Relaxed structures: P4/mmm BaNb4O6(001) on P-3m1 Ti2O(10-10)

5 cells of BaNb4O6(001) on 6 of Ti2O(10-10), with [110] along [1-210]; the film is strained by −0.3% and −2.3% in the plane and +1.0% along its normal. The learned potential PET-MAD placed the film on the substrate, for up to three pairs of terminations. DFT then relaxed up to 6 Å on each side of the interface, with the rest of the substrate held and the rest of the film rigid, and the same atoms of each slab alone.

The interface (10 Ba, 40 Nb, 90 O and 60 Ti atoms), relaxed in r2SCAN+rVV10:
200
Lattice="-5.8963 0 0 -2.9481 -14.4409 0 0 0 43.2" pbc="T T F"
O -7.369 -9.713 7.517
O -4.421 -9.713 7.517
O -4.421 -4.899 7.517
O -1.472 -4.899 7.517
O -4.421 -0.085 7.517
O -1.472 -0.085 7.517
Ti -5.895 -10.766 8.178
Ti -2.947 -10.766 8.178
Ti -5.895 -5.952 8.178
Ti -2.947 -5.952 8.178
Ti -5.895 -1.139 8.178
Ti -2.947 -1.139 8.178
Ti -7.364 -13.115 8.906
Ti -4.416 -13.115 8.906
Ti -7.364 -8.302 8.906
Ti -4.416 -8.302 8.906
Ti -4.416 -3.488 8.906
Ti -1.468 -3.488 8.906
O -5.895 -14.429 9.849
O -2.947 -14.429 9.849
O -5.895 -9.615 9.849
O -2.947 -9.615 9.849
O -5.895 -4.801 9.849
O -2.947 -4.801 9.849
Ti -7.374 -10.92 10.718
Ti -4.426 -10.92 10.718
Ti -4.426 -6.106 10.718
Ti -1.477 -6.106 10.718
Ti -4.426 -1.292 10.718
Ti -1.477 -1.292 10.718
Ti -5.894 -13.155 11.535
Ti -2.946 -13.155 11.535
Ti -5.894 -8.341 11.535
Ti -2.946 -8.341 11.535
Ti -5.894 -3.527 11.535
Ti -2.946 -3.527 11.535
O -7.37 -9.627 12.386
O -4.422 -9.627 12.386
O -4.422 -4.814 12.386
O -1.474 -4.814 12.386
O -4.422 0 12.386
O -1.474 0 12.386
Ti -5.896 -10.924 13.237
Ti -2.948 -10.924 13.237
Ti -5.896 -6.111 13.237
Ti -2.948 -6.111 13.237
Ti -5.896 -1.297 13.237
Ti -2.948 -1.297 13.237
Ti -7.37 -13.136 14.092
Ti -4.424 -13.136 14.093
Ti -7.367 -8.325 14.105
Ti -4.427 -8.325 14.105
Ti -4.424 -3.533 14.11
Ti -1.475 -3.533 14.111
O -5.896 -14.423 14.934
O -2.948 -14.426 14.928
O -2.948 -9.627 14.935
O -5.897 -9.614 14.952
O -5.897 -4.815 14.982
O -2.948 -4.824 14.96
Ti -4.42 -1.311 15.704
Ti -1.474 -1.312 15.706
Ti -7.371 -10.915 15.764
Ti -4.422 -10.915 15.764
Ti -4.423 -6.1 15.794
Ti -1.473 -6.1 15.795
Ti -5.896 -13.14 16.671
Ti -2.948 -13.144 16.659
Ti -2.95 -8.401 16.655
Ti -5.897 -8.342 16.7
Ti -2.951 -3.572 16.695
Ti -5.895 -3.532 16.711
O -1.474 -0.051 17.392
O -4.42 -0.05 17.392
O -7.364 -9.688 17.493
O -4.429 -9.688 17.493
O -4.44 -4.815 17.602
O -1.456 -4.813 17.602
Ti -5.893 -1.283 18.178
Ti -2.947 -1.291 18.176
Ti -2.948 -10.977 18.32
Ti -5.895 -10.897 18.306
Ti -2.949 -6.15 18.294
Ti -5.897 -6.051 18.421
Ti -7.396 -13.559 19.249
Ti -4.399 -13.56 19.248
Ti -7.415 -8.477 19.194
Ti -4.381 -8.479 19.194
Ti -4.333 -3.444 19.304
Ti -1.561 -3.422 19.291
Nb -2.955 -1.181 20.869
Nb -2.955 -6.709 20.979
O -7.327 -14.035 21.181
O -4.476 -14.034 21.181
Nb -5.902 -9.847 21.212
O -7.402 -8.297 21.164
O -4.4 -8.297 21.164
O -4.382 -2.662 21.195
O -1.523 -2.661 21.193
Nb -2.954 -12.498 21.366
O -7.354 -11.188 21.438
O -4.446 -11.185 21.442
Nb -5.906 -4.138 21.407
O -4.424 -5.461 21.456
O -1.479 -5.468 21.456
O -5.902 -1.108 23.224
Nb -7.385 -14.095 23.331
Nb -4.418 -14.094 23.33
Nb -7.359 -8.328 23.317
Nb -4.438 -8.323 23.316
Nb -4.437 -2.554 23.348
O -5.901 -12.658 23.37
O -2.952 -9.752 23.37
O -5.901 -6.878 23.375
O -2.954 -3.992 23.379
Nb -1.468 -2.556 23.351
Nb -7.381 -11.211 23.494
Nb -4.421 -11.211 23.496
Nb -4.434 -5.431 23.51
Nb -1.475 -5.43 23.509
Nb -2.953 -12.667 25.424
Nb -5.901 -9.748 25.425
Nb -2.953 -6.89 25.436
Nb -5.9 -3.974 25.434
Nb -2.953 -1.096 25.388
O -7.38 -14.114 25.459
O -4.422 -14.114 25.459
O -7.377 -8.321 25.461
O -4.425 -8.32 25.461
O -4.43 -2.528 25.468
O -1.476 -2.527 25.469
O -7.373 -11.211 25.587
O -4.428 -11.21 25.589
O -4.425 -5.432 25.599
O -1.48 -5.433 25.599
O -2.954 -12.651 27.529
Ba -5.901 -12.65 27.53
O -5.902 -9.763 27.529
Ba -2.952 -9.762 27.53
Ba -5.901 -6.874 27.53
O -2.954 -6.875 27.529
O -5.902 -3.986 27.529
Ba -2.953 -3.985 27.53
Ba -5.901 -1.097 27.53
O -2.954 -1.098 27.529
O -7.376 -14.094 29.547
O -4.428 -14.094 29.549
O -7.376 -11.205 29.549
O -4.428 -11.206 29.547
O -7.376 -8.318 29.547
O -4.428 -8.317 29.549
O -4.428 -5.43 29.547
O -1.479 -5.429 29.549
O -4.428 -2.541 29.549
O -1.48 -2.542 29.547
Nb -2.953 -12.65 29.63
Nb -5.901 -9.762 29.63
Nb -2.953 -6.874 29.63
Nb -5.901 -3.986 29.63
Nb -2.953 -1.098 29.63
Nb -7.373 -14.098 31.663
Nb -4.427 -14.092 31.663
O -5.904 -12.652 31.695
Nb -7.375 -11.204 31.663
Nb -4.425 -11.209 31.663
O -2.956 -9.764 31.695
Nb -7.373 -8.321 31.663
Nb -4.427 -8.316 31.663
O -5.904 -6.875 31.695
Nb -4.425 -5.433 31.663
Nb -1.479 -5.428 31.663
O -2.956 -3.987 31.695
Nb -4.427 -2.54 31.663
Nb -1.477 -2.545 31.663
O -5.904 -1.099 31.695
Nb -2.954 -12.648 33.721
Nb -5.902 -9.76 33.721
Nb -2.954 -6.872 33.721
Nb -5.902 -3.983 33.721
Nb -2.954 -1.095 33.721
O -7.376 -14.094 33.804
O -4.43 -14.093 33.805
O -7.378 -11.205 33.805
O -4.428 -11.206 33.804
O -7.376 -8.318 33.804
O -4.43 -8.317 33.805
O -4.428 -5.429 33.804
O -1.482 -5.429 33.805
O -4.43 -2.54 33.805
O -1.48 -2.541 33.804
Ba -5.897 -12.646 35.69
Ba -2.949 -9.757 35.69
Ba -5.897 -6.869 35.69
Ba -2.949 -3.981 35.69
Ba -5.897 -1.093 35.69
O -2.963 -12.653 35.781
O -5.912 -9.765 35.781
O -2.964 -6.877 35.781
O -5.912 -3.988 35.781
O -2.963 -1.1 35.781

The strained slab of P4/mmm BaNb4O6(001) alone (10 Ba, 40 Nb and 60 O atoms), relaxed in r2SCAN+rVV10:
110
Lattice="-5.8963 0 0 -2.9481 -14.4409 0 0 0 28" pbc="T T F"
O -7.372 -13.748 6.779
O -4.425 -13.748 6.779
O -7.373 -10.86 6.778
O -4.424 -10.86 6.779
O -7.372 -7.972 6.779
O -4.424 -7.972 6.779
O -4.424 -5.083 6.779
O -1.476 -5.083 6.779
O -4.425 -2.195 6.779
O -1.476 -2.195 6.779
Nb -2.95 -12.303 6.879
Nb -5.898 -9.416 6.879
Nb -2.95 -6.527 6.879
Nb -5.898 -3.639 6.879
Nb -2.95 -0.751 6.879
Nb -7.372 -13.748 8.842
Nb -4.425 -13.748 8.841
Nb -7.373 -10.86 8.841
Nb -4.424 -10.86 8.842
Nb -7.374 -7.971 8.842
Nb -4.423 -7.971 8.841
Nb -4.423 -5.084 8.842
Nb -1.477 -5.084 8.841
Nb -4.423 -2.195 8.841
Nb -1.477 -2.194 8.842
O -5.898 -12.304 8.907
O -2.95 -9.416 8.907
O -5.898 -6.528 8.907
O -2.95 -3.639 8.907
O -5.898 -0.751 8.907
Nb -2.95 -12.304 10.915
Nb -5.898 -9.416 10.915
Nb -2.95 -6.528 10.915
Nb -5.898 -3.639 10.915
Nb -2.95 -0.751 10.915
O -7.372 -13.748 10.988
O -4.425 -13.748 10.987
O -7.373 -10.86 10.987
O -4.424 -10.86 10.988
O -7.372 -7.972 10.988
O -4.424 -7.972 10.987
O -4.424 -5.083 10.987
O -1.476 -5.083 10.987
O -4.424 -2.195 10.987
O -1.476 -2.195 10.988
Ba -5.898 -12.304 12.992
O -2.951 -12.305 12.992
O -5.899 -9.417 12.992
Ba -2.95 -9.415 12.992
Ba -5.898 -6.527 12.992
O -2.951 -6.528 12.992
O -5.899 -3.64 12.992
Ba -2.95 -3.639 12.992
Ba -5.898 -0.751 12.992
O -2.951 -0.752 12.992
O -7.374 -13.748 15.01
O -4.425 -13.747 15.011
O -7.373 -10.859 15.011
O -4.425 -10.86 15.01
O -7.374 -7.972 15.01
O -4.425 -7.971 15.011
O -4.425 -5.083 15.01
O -1.477 -5.083 15.011
O -4.425 -2.195 15.011
O -1.477 -2.195 15.01
Nb -2.951 -12.304 15.092
Nb -5.899 -9.416 15.092
Nb -2.951 -6.528 15.092
Nb -5.899 -3.64 15.092
Nb -2.951 -0.751 15.092
Nb -7.371 -13.751 17.125
Nb -4.425 -13.746 17.125
Nb -7.373 -10.858 17.125
Nb -4.423 -10.863 17.125
Nb -7.371 -7.975 17.125
Nb -4.425 -7.97 17.125
Nb -4.423 -5.087 17.125
Nb -1.476 -5.082 17.125
Nb -4.425 -2.193 17.125
Nb -1.475 -2.199 17.125
O -5.902 -12.305 17.157
O -2.954 -9.417 17.157
O -5.902 -6.529 17.157
O -2.954 -3.641 17.157
O -5.902 -0.753 17.157
Nb -2.952 -12.302 19.183
Nb -5.9 -9.413 19.183
Nb -2.952 -6.525 19.183
Nb -5.9 -3.637 19.183
Nb -2.952 -0.749 19.183
O -7.374 -13.748 19.267
O -4.427 -13.747 19.267
O -7.375 -10.859 19.267
O -4.426 -10.859 19.267
O -7.374 -7.971 19.267
O -4.427 -7.97 19.267
O -4.426 -5.083 19.267
O -1.479 -5.082 19.267
O -4.427 -2.194 19.267
O -1.478 -2.195 19.267
Ba -5.895 -12.299 21.152
O -2.961 -12.307 21.244
O -5.909 -9.418 21.244
Ba -2.947 -9.411 21.152
Ba -5.895 -6.523 21.152
O -2.961 -6.53 21.244
O -5.909 -3.642 21.244
Ba -2.947 -3.635 21.152
O -2.961 -0.754 21.244
Ba -5.895 -0.747 21.152

The interface (10 Ba, 40 Nb, 90 O and 60 Ti atoms), relaxed in r2SCAN+rVV10:
200
Lattice="-5.8963 0 0 -2.9481 -14.4409 0 0 0 40.96" pbc="T T F"
Ti -5.899 -10.87 6.531
Ti -2.951 -10.87 6.531
Ti -5.899 -6.057 6.531
Ti -2.951 -6.057 6.531
Ti -5.899 -1.243 6.531
Ti -2.951 -1.243 6.531
Ti -7.369 -13.162 7.335
Ti -4.42 -13.162 7.335
Ti -7.369 -8.349 7.335
Ti -4.42 -8.349 7.335
Ti -4.42 -3.535 7.335
Ti -1.472 -3.535 7.335
O -5.896 -9.636 8.173
O -2.948 -9.636 8.173
O -5.896 -4.822 8.173
O -2.948 -4.822 8.173
O -5.896 -0.008 8.173
O -2.948 -0.008 8.173
Ti -7.371 -10.916 9.016
Ti -4.423 -10.916 9.016
Ti -4.423 -6.103 9.016
Ti -1.475 -6.103 9.016
Ti -4.423 -1.289 9.016
Ti -1.475 -1.289 9.016
Ti -5.894 -13.167 9.873
Ti -2.945 -13.167 9.873
Ti -5.894 -8.353 9.873
Ti -2.945 -8.353 9.873
Ti -5.894 -3.539 9.873
Ti -2.945 -3.539 9.873
O -7.369 -9.631 10.709
O -4.421 -9.631 10.709
O -4.421 -4.817 10.709
O -1.473 -4.817 10.709
O -4.421 -0.003 10.709
O -1.473 -0.003 10.709
Ti -5.896 -10.924 11.552
Ti -2.948 -10.924 11.552
Ti -5.896 -6.111 11.552
Ti -2.948 -6.111 11.552
Ti -5.896 -1.297 11.552
Ti -2.948 -1.297 11.552
Ti -7.37 -13.144 12.403
Ti -4.422 -13.144 12.403
Ti -7.37 -8.33 12.403
Ti -4.422 -8.33 12.403
Ti -4.422 -3.517 12.403
Ti -1.474 -3.517 12.403
O -5.896 -4.842 13.228
O -2.947 -4.837 13.239
O -5.896 -14.426 13.268
O -2.948 -14.419 13.264
O -5.895 -9.626 13.289
O -2.947 -9.618 13.295
Ti -7.369 -10.914 14.138
Ti -4.421 -10.914 14.138
Ti -4.42 -6.132 14.105
Ti -1.473 -6.132 14.105
Ti -4.42 -1.291 14.064
Ti -1.472 -1.291 14.063
Ti -5.897 -3.537 14.854
Ti -2.948 -3.503 14.87
Ti -5.896 -13.136 15.009
Ti -2.948 -13.127 15.011
Ti -5.896 -8.364 15.043
Ti -2.948 -8.341 15.044
O -4.425 -4.827 15.742
O -1.469 -4.826 15.743
O -7.367 -14.43 15.765
O -4.423 -14.432 15.765
O -7.369 -9.624 15.862
O -4.421 -9.624 15.863
Ti -5.893 -1.355 16.521
Ti -2.943 -1.34 16.626
Ti -2.944 -10.927 16.729
Ti -5.894 -6.124 16.697
Ti -2.946 -6.013 16.72
Ti -5.893 -10.985 16.791
Ti -4.427 -3.539 17.341
Ti -1.465 -3.537 17.342
Ti -7.302 -13.322 17.738
Ti -4.487 -13.322 17.739
Ti -7.298 -8.259 17.776
Ti -4.491 -8.259 17.776
O -5.894 -0.124 18.02
O -2.947 -0.147 18.049
O -2.947 -9.521 18.133
O -5.894 -4.651 18.072
O -2.946 -4.651 18.145
O -5.894 -9.609 18.167
Nb -5.894 -6.204 19.52
Nb -5.895 -11.728 19.64
O -7.374 -13.294 19.842
O -4.417 -13.297 19.842
O -7.327 -7.708 19.846
O -4.462 -7.709 19.847
Nb -2.945 -3.434 19.858
O -4.45 -1.961 19.99
O -1.44 -1.96 19.989
Nb -5.893 -0.538 20.016
O -7.398 -10.538 20.179
O -4.391 -10.537 20.179
Nb -2.946 -9.178 20.159
O -4.448 -4.851 20.164
O -1.444 -4.851 20.164
Nb -7.377 -13.429 21.941
Nb -4.408 -13.43 21.941
Nb -7.372 -7.648 22.032
Nb -4.417 -7.647 22.032
O -2.945 -0.423 21.989
O -2.946 -11.984 22.106
O -5.894 -9.088 22.101
O -2.946 -6.219 22.09
Nb -4.411 -4.762 22.144
Nb -1.481 -4.763 22.144
O -5.894 -3.329 22.114
Nb -4.43 -1.874 22.078
Nb -1.461 -1.874 22.077
Nb -7.389 -10.52 22.21
Nb -4.401 -10.521 22.208
O -7.366 -13.426 24.123
O -4.421 -13.426 24.123
Nb -5.894 -12.006 24.135
Nb -2.946 -9.074 24.136
Nb -5.894 -6.192 24.134
Nb -2.946 -3.315 24.132
Nb -5.893 -0.411 24.077
O -7.365 -7.64 24.166
O -4.423 -7.64 24.166
O -4.416 -1.853 24.203
O -1.474 -1.854 24.203
O -7.366 -10.54 24.305
O -4.423 -10.54 24.305
O -4.417 -4.763 24.281
O -1.475 -4.762 24.281
O -5.894 -11.977 26.225
Ba -2.945 -11.976 26.225
Ba -5.893 -9.088 26.225
O -2.946 -9.089 26.225
O -5.894 -6.2 26.225
Ba -2.945 -6.199 26.225
Ba -5.893 -3.311 26.225
O -2.946 -3.312 26.225
O -5.894 -0.424 26.225
Ba -2.945 -0.423 26.225
O -7.368 -13.419 28.244
O -4.421 -13.42 28.242
O -7.369 -10.532 28.242
O -4.42 -10.531 28.244
O -7.368 -7.643 28.244
O -4.421 -7.644 28.242
O -4.42 -4.755 28.244
O -1.472 -4.755 28.242
O -4.421 -1.867 28.242
O -1.472 -1.867 28.244
Nb -5.894 -11.976 28.325
Nb -2.946 -9.088 28.325
Nb -5.894 -6.2 28.325
Nb -2.946 -3.312 28.325
Nb -5.894 -0.424 28.325
Nb -7.368 -13.418 30.358
Nb -4.418 -13.423 30.358
O -2.949 -11.977 30.39
Nb -7.366 -10.535 30.358
Nb -4.42 -10.53 30.358
O -5.897 -9.089 30.39
Nb -7.368 -7.642 30.358
Nb -4.418 -7.647 30.358
O -2.949 -6.201 30.39
Nb -4.42 -4.754 30.358
Nb -1.47 -4.759 30.358
O -5.897 -3.313 30.39
Nb -4.418 -1.871 30.358
Nb -1.472 -1.865 30.358
O -2.949 -0.425 30.39
Nb -5.895 -11.974 32.416
Nb -2.947 -9.085 32.416
Nb -5.895 -6.197 32.416
Nb -2.947 -3.309 32.416
Nb -5.895 -0.421 32.416
O -7.371 -13.419 32.5
O -4.421 -13.42 32.5
O -7.369 -10.531 32.5
O -4.422 -10.531 32.5
O -7.371 -7.642 32.5
O -4.421 -7.643 32.5
O -4.422 -4.754 32.5
O -1.473 -4.755 32.5
O -4.421 -1.867 32.5
O -1.474 -1.866 32.5
Ba -2.942 -11.971 34.385
Ba -5.89 -9.083 34.385
Ba -2.942 -6.195 34.385
Ba -5.89 -3.307 34.385
Ba -2.942 -0.419 34.385
O -5.904 -11.979 34.477
O -2.956 -9.091 34.477
O -5.904 -6.202 34.477
O -2.956 -3.314 34.477
O -5.904 -0.426 34.477

The interface (10 Ba, 40 Nb, 90 O and 60 Ti atoms), relaxed in r2SCAN+rVV10:
200
Lattice="-5.8963 0 0 -2.9481 -14.4409 0 0 0 43.2" pbc="T T F"
O -7.369 -9.713 7.346
O -4.421 -9.713 7.346
O -4.421 -4.899 7.346
O -1.472 -4.899 7.346
O -4.421 -0.085 7.346
O -1.472 -0.085 7.346
Ti -5.895 -10.766 8.007
Ti -2.947 -10.766 8.007
Ti -5.895 -5.952 8.007
Ti -2.947 -5.952 8.007
Ti -5.895 -1.139 8.007
Ti -2.947 -1.139 8.007
Ti -7.364 -13.115 8.735
Ti -4.416 -13.115 8.735
Ti -7.364 -8.302 8.735
Ti -4.416 -8.302 8.735
Ti -4.416 -3.488 8.735
Ti -1.468 -3.488 8.735
O -5.895 -14.429 9.678
O -2.947 -14.429 9.678
O -5.895 -9.615 9.678
O -2.947 -9.615 9.678
O -5.895 -4.801 9.678
O -2.947 -4.801 9.678
Ti -7.374 -10.92 10.547
Ti -4.426 -10.92 10.547
Ti -4.426 -6.106 10.547
Ti -1.477 -6.106 10.547
Ti -4.426 -1.292 10.547
Ti -1.477 -1.292 10.547
Ti -5.894 -13.155 11.363
Ti -2.946 -13.155 11.363
Ti -5.894 -8.341 11.363
Ti -2.946 -8.341 11.363
Ti -5.894 -3.527 11.363
Ti -2.946 -3.527 11.363
O -7.37 -9.627 12.214
O -4.422 -9.627 12.214
O -4.422 -4.814 12.214
O -1.474 -4.814 12.214
O -4.422 0 12.214
O -1.474 0 12.214
Ti -5.896 -10.924 13.065
Ti -2.948 -10.924 13.065
Ti -5.896 -6.111 13.065
Ti -2.948 -6.111 13.065
Ti -5.896 -1.297 13.065
Ti -2.948 -1.297 13.065
Ti -7.37 -13.137 13.897
Ti -4.422 -13.139 13.904
Ti -7.37 -8.331 13.957
Ti -4.422 -8.321 13.969
Ti -4.422 -3.517 13.972
Ti -1.473 -3.527 13.966
O -2.944 -0.005 14.734
O -0.003 -0.005 14.734
O -5.888 -9.608 14.781
O -2.954 -9.607 14.782
O -5.892 -4.805 14.801
O -2.951 -4.805 14.801
Ti -7.37 -10.91 15.52
Ti -4.422 -10.955 15.59
Ti -4.422 -6.114 15.62
Ti -1.474 -6.147 15.587
Ti -4.422 -1.31 15.583
Ti -1.474 -1.316 15.574
Ti -5.953 -13.169 16.445
Ti -2.89 -13.169 16.445
Ti -5.865 -8.361 16.628
Ti -2.977 -8.36 16.629
Ti -5.892 -3.532 16.644
Ti -2.949 -3.533 16.643
O -1.473 -4.906 17.217
O -1.474 0.001 17.21
O -4.421 -9.716 17.309
O -7.369 -9.627 17.327
O -4.421 -4.826 17.343
O -4.421 0.001 17.269
Ti -5.981 -10.967 17.978
Ti -2.862 -10.966 17.977
Ti -5.914 -6.065 18.105
Ti -2.929 -6.065 18.105
Ti -5.899 -1.178 18.073
Ti -2.945 -1.18 18.073
Ti -4.422 -13.009 18.702
Ti -7.369 -13.412 19.26
Ti -7.369 -8.273 19.293
Ti -4.42 -4.117 19.404
Ti -4.421 -9.656 19.528
Ti -1.472 -2.918 19.486
O -7.369 -7.837 21.142
O -7.369 -13.45 21.166
O -4.42 -4.579 21.234
O -1.472 -2.216 21.238
O -4.42 -10.23 21.303
Ba -4.419 -13.529 21.505
Ba -7.368 -10.643 21.515
Ba -4.418 -7.432 21.494
Ba -4.419 -1.794 21.533
Ba -1.471 -5.003 21.569
O -5.876 -12.011 23.357
O -2.962 -12.012 23.356
O -5.893 -9.11 23.388
O -2.946 -9.11 23.389
O -5.886 -6.24 23.392
O -2.953 -6.24 23.391
O -5.893 -3.353 23.392
O -2.945 -3.353 23.394
O -5.908 -0.456 23.362
O -2.931 -0.456 23.361
Nb -7.367 -13.445 23.474
Nb -4.42 -10.522 23.469
Nb -7.367 -7.715 23.491
Nb -4.419 -4.752 23.501
Nb -1.471 -1.948 23.476
O -4.419 -13.454 25.482
Nb -5.896 -12.013 25.488
Nb -2.943 -12.013 25.488
O -7.367 -10.567 25.486
Nb -5.892 -9.121 25.501
Nb -2.946 -9.122 25.501
O -4.419 -7.677 25.497
Nb -5.895 -6.236 25.503
Nb -2.944 -6.236 25.504
O -1.471 -4.792 25.492
Nb -5.895 -3.344 25.505
Nb -2.943 -3.344 25.505
O -4.419 -1.898 25.485
Nb -5.892 -0.455 25.49
Nb -2.945 -0.454 25.49
Nb -7.367 -13.455 27.53
Nb -4.419 -10.566 27.53
Nb -7.367 -7.678 27.53
Nb -4.419 -4.79 27.53
Nb -1.471 -1.902 27.53
O -5.895 -12.008 27.611
O -2.944 -12.011 27.611
O -5.892 -9.122 27.611
O -2.947 -9.12 27.611
O -5.895 -6.232 27.611
O -2.944 -6.234 27.611
O -5.892 -3.346 27.611
O -2.947 -3.344 27.611
O -5.895 -0.456 27.611
O -2.944 -0.458 27.611
O -7.367 -13.455 29.629
Ba -4.418 -13.454 29.63
Ba -7.366 -10.566 29.63
O -4.419 -10.567 29.629
O -7.367 -7.679 29.629
Ba -4.418 -7.678 29.63
O -4.419 -4.791 29.629
Ba -1.47 -4.79 29.63
Ba -4.418 -1.901 29.63
O -1.471 -1.903 29.629
O -5.892 -12.01 31.634
O -2.946 -12.011 31.632
O -5.894 -9.123 31.632
O -2.944 -9.122 31.634
O -5.892 -6.234 31.634
O -2.945 -6.234 31.632
O -5.894 -3.346 31.632
O -2.944 -3.346 31.634
O -5.892 -0.458 31.634
O -2.945 -0.458 31.632
Nb -7.366 -13.455 31.694
Nb -4.418 -10.567 31.694
Nb -7.366 -7.678 31.694
Nb -4.418 -4.79 31.694
Nb -1.469 -1.902 31.694
O -4.418 -13.456 33.678
O -7.366 -10.568 33.678
O -4.418 -7.68 33.678
O -1.47 -4.792 33.678
O -4.418 -1.904 33.678
Nb -5.893 -12.011 33.798
Nb -2.94 -12.014 33.797
Nb -5.888 -9.126 33.797
Nb -2.945 -9.123 33.798
Nb -5.893 -6.234 33.798
Nb -2.94 -6.238 33.797
Nb -5.888 -3.35 33.797
Nb -2.945 -3.346 33.798
Nb -5.893 -0.458 33.798
Nb -2.94 -0.461 33.797
Nb -7.363 -13.449 35.746
Nb -4.415 -10.561 35.746
Nb -7.363 -7.672 35.746
Nb -4.415 -4.784 35.746
Nb -1.467 -1.896 35.746
O -5.893 -12.008 35.865
O -2.943 -12.008 35.864
O -5.891 -9.12 35.864
O -2.945 -9.12 35.865
O -5.893 -6.232 35.865
O -2.943 -6.232 35.864
O -5.891 -3.344 35.864
O -2.945 -3.344 35.865
O -5.893 -0.456 35.865
O -2.943 -0.456 35.864

The strained slab of P4/mmm BaNb4O6(001) alone (10 Ba, 40 Nb and 60 O atoms), relaxed in r2SCAN+rVV10:
110
Lattice="-5.8963 0 0 -2.9481 -14.4409 0 0 0 28" pbc="T T F"
O -7.369 -13.461 6.752
O -4.42 -10.575 6.752
O -7.372 -7.682 6.752
O -4.418 -4.8 6.752
O -1.475 -1.906 6.752
Ba -4.412 -13.454 6.864
Ba -7.36 -10.569 6.865
Ba -4.41 -7.678 6.864
Ba -1.466 -4.795 6.864
Ba -4.41 -1.899 6.864
O -5.891 -12.014 8.743
O -2.943 -12.014 8.743
O -5.891 -9.126 8.742
O -2.943 -9.126 8.743
O -5.891 -6.238 8.743
O -2.942 -6.237 8.744
O -5.89 -3.349 8.742
O -2.943 -3.35 8.743
O -5.891 -0.462 8.743
O -2.943 -0.461 8.743
Nb -7.365 -13.458 8.819
Nb -4.417 -10.57 8.818
Nb -7.365 -7.682 8.818
Nb -4.417 -4.793 8.818
Nb -1.468 -1.905 8.817
O -4.417 -13.458 10.867
Nb -5.891 -12.015 10.878
Nb -2.943 -12.014 10.878
O -7.365 -10.57 10.867
Nb -5.891 -9.125 10.878
Nb -2.943 -9.126 10.878
O -4.416 -7.682 10.867
Nb -5.891 -6.238 10.878
Nb -2.943 -6.237 10.878
O -1.468 -4.794 10.867
Nb -2.943 -3.35 10.878
Nb -5.891 -3.349 10.878
O -4.417 -1.906 10.867
Nb -5.891 -0.462 10.878
Nb -2.943 -0.461 10.878
Nb -7.364 -13.459 12.91
Nb -4.416 -10.571 12.91
Nb -7.364 -7.682 12.91
Nb -4.416 -4.794 12.91
Nb -1.468 -1.906 12.91
O -5.892 -12.012 12.991
O -2.941 -12.015 12.992
O -5.889 -9.127 12.992
O -2.944 -9.124 12.991
O -5.892 -6.236 12.991
O -2.941 -6.238 12.992
O -5.889 -3.35 12.992
O -2.944 -3.348 12.991
O -5.892 -0.46 12.991
O -2.941 -0.462 12.992
O -7.364 -13.459 15.009
Ba -4.415 -13.458 15.01
Ba -7.363 -10.57 15.01
O -4.416 -10.571 15.009
O -7.364 -7.683 15.009
Ba -4.415 -7.682 15.01
O -4.416 -4.795 15.009
Ba -1.467 -4.794 15.01
Ba -4.415 -1.906 15.01
O -1.468 -1.907 15.009
O -5.889 -12.014 17.014
O -2.943 -12.015 17.012
O -5.891 -9.127 17.012
O -2.941 -9.126 17.014
O -5.889 -6.238 17.014
O -2.943 -6.239 17.012
O -5.891 -3.35 17.012
O -2.941 -3.35 17.014
O -5.889 -0.462 17.014
O -2.943 -0.462 17.012
Nb -7.363 -13.459 17.074
Nb -4.415 -10.571 17.074
Nb -7.363 -7.682 17.074
Nb -4.415 -4.794 17.074
Nb -1.467 -1.906 17.074
O -4.415 -13.46 19.058
O -7.363 -10.572 19.058
O -4.415 -7.684 19.058
O -1.467 -4.796 19.058
O -4.415 -1.908 19.058
Nb -5.89 -12.015 19.178
Nb -2.937 -12.018 19.177
Nb -5.885 -9.13 19.177
Nb -2.942 -9.127 19.178
Nb -5.89 -6.239 19.178
Nb -2.937 -6.242 19.177
Nb -5.885 -3.354 19.177
Nb -2.942 -3.35 19.178
Nb -5.89 -0.462 19.178
Nb -2.937 -0.466 19.177
Nb -7.36 -13.453 21.126
Nb -4.412 -10.565 21.126
Nb -7.36 -7.677 21.126
Nb -4.412 -4.788 21.126
Nb -1.464 -1.9 21.126
O -5.89 -12.012 21.245
O -2.94 -12.012 21.244
O -5.888 -9.124 21.244
O -2.942 -9.124 21.245
O -5.89 -6.236 21.245
O -2.94 -6.236 21.244
O -5.888 -3.348 21.244
O -2.942 -3.348 21.245
O -5.89 -0.46 21.245
O -2.94 -0.46 21.244
